NbFe6Ge4Si2 (P6/mmm)

NbFe6Ge4Si2 was built from HfFe6Ge4Si2 (P6/mmm; itself a constructed crystal) by replacing Hf by Nb.

We optimised the atoms and lattice with plane-wave PBEsol in GPAW, keeping the symmetry. For comparison we relaxed it with the hybrid HSE06 (our DFT code) and the machine-learned potential PET-OMat-S.

Computing times, on virtual CPUs of a shared AMD EPYC server
Method | k-points | One run
PBEsol (GPAW) | 8×8×4 | 6.2 min on 8 CPUs
r2SCAN (GPAW) | 8×8×4 | 8.2 min on 8 CPUs
HSE06 (our DFT code) | 8×8×4 | not given
HSE12s (our DFT code) | 8×8×4 | not given
PET-OMat-S | n/a | under 1 s on 1 CPU
PBEsol+DMFT (w2dynamics) | 8×8×4 | not given
One run is the wall time to compute the 13-atom cell from scratch, at fixed geometry with those k-points, plus any analysis of its bands, orbitals and charges, which differs between methods. DMFT's k-points and times are for primitive cells, which can have fewer atoms, and one run covers its bands and all the iterations of its loop.

HSE06 tends to make a metal's bands too wide and its moments too large, so a GGA is often nearer to measurement. The density of states is a broadened average over interpolated bands, and can be 20% or more from the value at the Fermi level itself. Bulk NbFe6Ge4Si2 was computed with one antiparallel order, which can lower its symmetry. At its relaxed geometry under PBEsol, the parallel order ends about 25 meV per magnetic atom higher, and no other order was tried. A review of the runs doubts the volume per atom, density of states and formation energy from r2SCAN (GPAW), HSE06 (our DFT code) and HSE12s (our DFT code), as this method may have relaxed the cell to another structure than the given one.

Property | Method and value
Formation energy (eV/atom) | HSE06 gives −0.081, PET-OMat-S gives −0.270
Volume per atom (Å³) | HSE06 gives 13.82, PET-OMat-S gives 12.92
Bulk modulus (GPa) | PET-OMat-S gives 144
Density of states within 0.4 eV of E_F (states/eV per atom) | HSE06 gives 0.30

LDA in the program VASP disagrees on the density of states within 0.4 eV of E_F, giving 1.33 states/eV per atom. r2SCAN in the program GPAW disagrees on the density of states within 0.4 eV of E_F, giving 0.55 states/eV per atom. r2SCAN-L in the program VASP has no result, as it failed a test of convergence. Dynamical mean-field theory (PBEsol+DMFT in w2dynamics; U = 6.6 eV and J = 0.82 eV on Fe d; U = 3 eV and J = 0.48 eV on Nb d) describes the paramagnet at 600 K. Such results depend on U and J. The paramagnet is a metal whose quasiparticles are damped, so its mass enhancement is rough. It has a mass enhancement of 2.2 and unscreened d moments of up to 0.9 μB.

At 0 K, PET-OMat-S finds no imaginary vibration in a supercell of 52 atoms.

The crystal is hexagonal (P6/mmm). Its primitive cell in extended XYZ format, in Å:
13
Lattice="4.896 0.0001 0 -2.4479 4.2399 0 0 0 7.8479" pbc="T T T"
Si 0 2.827 0
Si 2.448 1.413 0
Fe 2.448 0 1.905
Fe 2.448 0 5.942
Fe 1.224 2.12 1.905
Fe 1.224 2.12 5.942
Fe -1.224 2.12 1.906
Fe -1.224 2.12 5.942
Ge 0 2.827 3.924
Ge 2.448 1.413 3.924
Ge 0 0 2.635
Ge 0 0 5.213
Nb 0 0 0